Relaxed point defects in Gd2Si2O7 (P21/c)

Each is one defect in a periodic cell, named by the atoms that it adds and removes. Nearby atoms may have rearranged, and its site needn't be the most stable one. Unless it was free, the lattice is the bulk crystal's, which may come from another functional.

One interstitial Cd atom (CdGd16O56Si16), relaxed in r2SCAN with the lattice free:
89
Lattice="6.6623 6.8542 -0.1676 6.5184 -6.7087 0.0969 17.1001 0.4317 -12.2296" pbc="T T T"
O 27.518 2.106 -11.967
O 20.899 1.998 -11.885
O 22.474 6.586 -11.899
O 22.472 -0.242 -11.82
O 25.01 3.881 -11.736
O 24.918 -2.958 -11.647
Si 25.912 -1.71 -11.304
Si 19.351 -1.718 -11.149
Si 21.907 1.019 -10.995
Si 21.803 -5.696 -10.828
Gd 22.965 4.712 -10.751
Gd 22.889 -2.131 -10.623
O 24.985 -0.604 -10.516
Gd 25.369 1.887 -10.503
O 18.389 -0.652 -10.415
Gd 18.823 1.642 -10.373
O 20.614 4.579 -10.439
O 20.56 -2.301 -10.257
O 23.061 1.962 -10.296
O 16.445 1.922 -10.214
O 20.969 0.518 -9.773
O 14.265 0.605 -9.713
O 18.032 3.96 -8.934
O 18.032 -2.917 -8.817
Gd 19.711 5.8 -8.642
O 16.011 -1.334 -8.381
O 22.403 -1.455 -8.249
O 18.279 1.047 -8.099
O 18.297 -5.727 -8.05
Gd 20.094 -1.835 -7.974
O 20.571 2.373 -7.991
Gd 15.94 1.117 -7.856
Gd 22.483 1.1 -7.943
O 13.878 2.665 -7.946
Si 17.042 -2.39 -7.652
Si 17.076 4.325 -7.682
Si 19.533 1.444 -7.183
Si 12.913 1.637 -7.168
O 16.405 -3.654 -6.845
O 16.53 3.08 -6.831
O 20.478 0.173 -6.743
O 13.917 0.424 -6.747
Cd 14.322 -2.657 -6.59
O 11.307 -1.452 -6.62
O 18.008 -1.482 -6.65
O 19.072 2.246 -5.796
O 12.262 2.255 -5.792
O 16.51 0.5 -5.597
O 13.917 4.297 -5.613
O 9.889 0.471 -5.481
Si 17.508 -0.756 -5.228
Si 10.86 -0.823 -5.145
Si 13.246 3.115 -4.768
O 9.896 -1.942 -4.465
O 16.56 -1.837 -4.511
Gd 14.464 -0.558 -4.476
Gd 16.684 2.657 -4.463
Gd 7.876 -0.645 -4.38
O 12.183 6.378 -4.36
Si 13.178 -4.089 -4.273
O 14.395 -3.021 -4.314
Gd 10.08 2.647 -4.34
O 12.142 -0.515 -4.228
O 14.394 2.137 -4.11
O 7.503 1.443 -3.647
O 12.246 3.513 -3.558
O 12.024 -3.463 -3.351
O 9.465 -0.079 -2.554
O 15.897 -0.021 -2.617
O 7.256 -1.383 -2.061
O 9.697 2.849 -2.077
O 9.586 -3.974 -1.933
O 13.78 -1.383 -1.94
Gd 4.931 -1.092 -1.937
Gd 11.5 -1.05 -1.918
O 11.927 1.271 -1.869
O 5.295 1.157 -1.732
Gd 7.249 -4.138 -1.599
Gd 7.321 2.729 -1.64
Si 8.441 6.291 -1.455
Si 8.416 -0.441 -1.385
Si 10.939 2.346 -1.174
Si 4.301 2.254 -1.104
O 5.267 3.532 -0.685
O 5.248 -3.246 -0.591
O 7.898 0.826 -0.526
O 7.777 -5.983 -0.371
O 9.352 -1.428 -0.438
O 2.785 -1.474 -0.328
